Relaxed structures: P63/mmc GaS(0001) on R-3m GaGeTe(0001)

4 cells of GaS(0001) on 3 of GaGeTe(0001), with [2-1-10] along [10-10]; the film is strained by −1.9% and −1.9% in the plane and +1.4% along its normal. The learned potential PET-MAD placed the film on the substrate, for up to three pairs of terminations. DFT then relaxed up to 6 Å on each side of the interface, with the rest of the substrate held and the rest of the film rigid, and the same atoms of each slab alone.

The interface (36 Ga, 12 Ge, 24 S and 12 Te atoms), relaxed in r2SCAN+rVV10:
84
Lattice="0 7.0215 0 -6.0808 -3.5107 0 0 0 57.6" pbc="T T F"
Te -4.046 0.002 6.895
Te -6.073 3.513 6.895
Te -2.019 3.513 6.895
Ga -6.074 1.173 8.152
Ga -2.021 1.173 8.152
Ga -4.047 4.684 8.152
Ge -6.08 1.17 10.575
Ge -2.026 1.17 10.575
Ge -4.053 4.681 10.575
Ge -2.027 -1.17 11.387
Ge -4.054 2.341 11.387
Ge 0 2.341 11.387
Ga -2.027 -1.17 13.812
Ga -4.054 2.341 13.812
Ga 0 2.341 13.812
Te -4.054 0 15.072
Te 0 0 15.072
Te -2.027 3.511 15.072
Te -2.027 -1.17 18.637
Te -4.054 2.341 18.637
Te 0 2.341 18.637
Ga -4.054 0 19.897
Ga 0 0 19.897
Ga -2.027 3.511 19.897
Ge -4.054 0 22.322
Ge 0 0 22.322
Ge -2.027 3.511 22.322
Ge -4.054 -2.341 23.115
Ge -6.079 1.171 23.116
Ge -2.026 1.169 23.113
Ga -4.055 -2.337 25.539
Ga -6.079 1.172 25.541
Ga -2.026 1.166 25.535
Te -4.044 2.344 26.789
Te -0.008 2.342 26.792
Te -2.027 5.847 26.796
S -4.993 -1.632 30.395
S -1.968 0.147 30.39
S -5.025 1.878 30.399
S -1.969 3.639 30.372
Ga -3.993 0.131 31.496
Ga -0.947 1.895 31.488
Ga -3.99 3.63 31.49
Ga -0.971 5.398 31.49
Ga -3.995 0.13 33.929
Ga -0.954 1.887 33.924
Ga -3.994 3.638 33.925
Ga -0.958 5.395 33.925
S -5.009 -1.626 35.029
S -1.969 0.13 35.029
S -5.009 1.885 35.029
S -1.969 3.64 35.029
S -3.993 0.134 38.225
S -0.952 1.889 38.225
S -3.993 3.644 38.225
S -0.952 5.4 38.225
Ga -5.006 -1.621 39.331
Ga -1.965 0.134 39.331
Ga -5.006 1.889 39.331
Ga -1.965 3.645 39.331
Ga -5.007 -1.624 41.768
Ga -1.966 0.131 41.768
Ga -5.007 1.887 41.768
Ga -1.966 3.642 41.768
S -3.993 0.132 42.874
S -0.953 1.887 42.874
S -3.993 3.643 42.874
S -0.953 5.398 42.874
S -5.004 -1.622 46.071
S -1.964 0.134 46.071
S -5.004 1.889 46.071
S -1.964 3.644 46.071
Ga -3.99 0.133 47.175
Ga -0.949 1.889 47.175
Ga -3.99 3.644 47.175
Ga -0.949 5.399 47.175
Ga -3.998 0.133 49.617
Ga -0.958 1.888 49.617
Ga -3.998 3.644 49.617
Ga -0.958 5.399 49.617
S -5.011 -1.622 50.724
S -1.971 0.134 50.724
S -5.011 1.889 50.724
S -1.971 3.644 50.724

The strained slab of P63/mmc GaS(0001) alone (24 Ga and 24 S atoms), relaxed in r2SCAN+rVV10:
48
Lattice="0 7.0215 0 -6.0808 -3.5107 0 0 0 33.6" pbc="T T F"
S -5.014 -1.625 6.625
S -1.974 0.13 6.625
S -5.014 1.885 6.625
S -1.974 3.641 6.625
Ga -4.001 0.13 7.733
Ga -0.96 1.885 7.733
Ga -4.001 3.64 7.733
Ga -0.96 5.396 7.733
Ga -3.992 0.131 10.174
Ga -0.952 1.886 10.174
Ga -3.992 3.641 10.174
Ga -0.952 5.397 10.174
S -5.006 -1.624 11.28
S -1.966 0.132 11.28
S -5.006 1.887 11.28
S -1.966 3.642 11.28
S -3.99 0.136 14.476
S -0.95 1.891 14.476
S -3.99 3.646 14.476
S -0.95 5.402 14.476
Ga -5.003 -1.619 15.582
Ga -1.962 0.136 15.582
Ga -5.003 1.891 15.582
Ga -1.962 3.647 15.582
Ga -5.004 -1.622 18.019
Ga -1.963 0.133 18.019
Ga -5.004 1.889 18.019
Ga -1.963 3.644 18.019
S -3.99 0.134 19.125
S -0.95 1.889 19.125
S -3.99 3.645 19.125
S -0.95 5.4 19.125
S -5.001 -1.62 22.322
S -1.961 0.136 22.322
S -5.001 1.891 22.322
S -1.961 3.646 22.322
Ga -3.987 0.135 23.426
Ga -0.946 1.891 23.426
Ga -3.987 3.646 23.426
Ga -0.946 5.401 23.426
Ga -3.995 0.135 25.867
Ga -0.955 1.89 25.867
Ga -3.995 3.646 25.867
Ga -0.955 5.401 25.867
S -5.008 -1.62 26.975
S -1.968 0.136 26.975
S -5.008 1.891 26.975
S -1.968 3.647 26.975
